Relaxed crystal structures

FeTaNb2Se10 (Pm), relaxed in r2SCAN+rVV10:
{"group": "Pm", "cell": {"a": 9.218, "b": 3.503, "c": 10.546, "beta": 114.74}, "sites": [["Fe", "1a", 0, 0, 0], ["Ta", "1b", 0.0906, 0.5, 0.8245], ["Nb", "1a", 0.2738, 0, 0.5553], ["Nb", "1b", 0.8328, 0.5, 0.279], ["Se", "1a", 0.048, 0, 0.2859], ["Se", "1a", 0.3046, 0, 0.8248], ["Se", "1a", 0.6013, 0, 0.1503], ["Se", "1a", 0.7081, 0, 0.3962], ["Se", "1a", 0.8706, 0, 0.7367], ["Se", "1b", 0.0586, 0.5, 0.5509], ["Se", "1b", 0.2084, 0.5, 0.0813], ["Se", "1b", 0.3902, 0.5, 0.4326], ["Se", "1b", 0.5096, 0.5, 0.6772], ["Se", "1b", 0.8074, 0.5, 1.0088]]}

CrUSe4 (P2/m), relaxed in r2SCAN+rVV10:
{"group": "P2/m", "cell": {"a": 6.4, "b": 3.898, "c": 6.141, "beta": 90.47}, "sites": [["Cr", "1a", 0, 0, 0], ["U", "1e", 0.5, 0.5, 0], ["Se", "2m", 0.3124, 0, 0.744], ["Se", "2n", 0.1446, 0.5, 0.236]]}

Ti2SbS6 (C2/m), relaxed in r2SCAN+rVV10:
{"group": "C2/m", "cell": {"a": 15.763, "b": 3.486, "c": 7.182, "beta": 104.7}, "sites": [["Ti", "4i", 0.3262, 0, 0.6534], ["Sb", "2a", 0, 0, 0], ["S", "4i", 0.1677, 0, 0.1034], ["S", "4i", 0.1707, 0, 0.5824], ["S", "4i", 0.49, 0, 0.7353]]}

In2VTe4 (P-3m1), relaxed in r2SCAN+rVV10:
{"group": "P-3m1", "cell": {"a": 4.322, "c": 14.255}, "sites": [["In", "2d", "1/3", "2/3", 0.2863], ["V", "1a", 0, 0, 0], ["Te", "2d", "1/3", "2/3", 0.0948], ["Te", "2d", "1/3", "2/3", 0.6187]]}

ZnMnIn4S8 (Cm), relaxed in r2SCAN+rVV10:
{"group": "Cm", "cell": {"a": 24.998, "b": 3.879, "c": 6.701, "beta": 95.28}, "sites": [["Zn", "2a", 0, 0, 0], ["Mn", "2a", 0.1474, 0, 0.3855], ["In", "2a", 0.3007, 0, 0.7715], ["In", "2a", 0.4986, 0, 0.5113], ["In", "2a", 0.6453, 0, 0.8917], ["In", "2a", 0.7997, 0, 0.2678], ["S", "2a", 0.0945, 0, 0.0434], ["S", "2a", 0.2037, 0, 0.7354], ["S", "2a", 0.344, 0, 0.4513], ["S", "2a", 0.4657, 0, 0.8435], ["S", "2a", 0.5982, 0, 0.5323], ["S", "2a", 0.7033, 0, 0.2445], ["S", "2a", 0.8449, 0, 0.9515], ["S", "2a", 0.9632, 0, 0.3121]]}

ZnMnIn4S8 (Cm), relaxed in r2SCAN+rVV10:
{"group": "Cm", "cell": {"a": 24.431, "b": 3.887, "c": 6.777, "beta": 95.2}, "sites": [["Zn", "2a", 0, 0, 0], ["Mn", "2a", 0.5036, 0, 0.4986], ["In", "2a", 0.1588, 0, 0.3839], ["In", "2a", 0.6573, 0, 0.8861], ["In", "2a", 0.3202, 0, 0.7755], ["In", "2a", 0.8217, 0, 0.2759], ["S", "2a", 0.1064, 0, 0.0366], ["S", "2a", 0.2198, 0, 0.7395], ["S", "2a", 0.3637, 0, 0.4586], ["S", "2a", 0.4803, 0, 0.8298], ["S", "2a", 0.6071, 0, 0.5344], ["S", "2a", 0.721, 0, 0.2388], ["S", "2a", 0.8632, 0, 0.9555], ["S", "2a", 0.9782, 0, 0.3205]]}

CrUSe4 (P21/m), relaxed in r2SCAN+rVV10:
{"group": "P2_1/m", "cell": {"a": 10.128, "b": 3.737, "c": 7.984, "beta": 77.3}, "sites": [["U", "2e", 0.0956, 0.75, 0.7351], ["Cr", "2e", 0.353, 0.75, 0.9751], ["Se", "2e", 0.1031, 0.75, 0.1074], ["Se", "2e", 0.3106, 0.25, 0.7618], ["Se", "2e", 0.1318, 0.25, 0.4653], ["Se", "2e", 0.4017, 0.25, 0.1589]]}
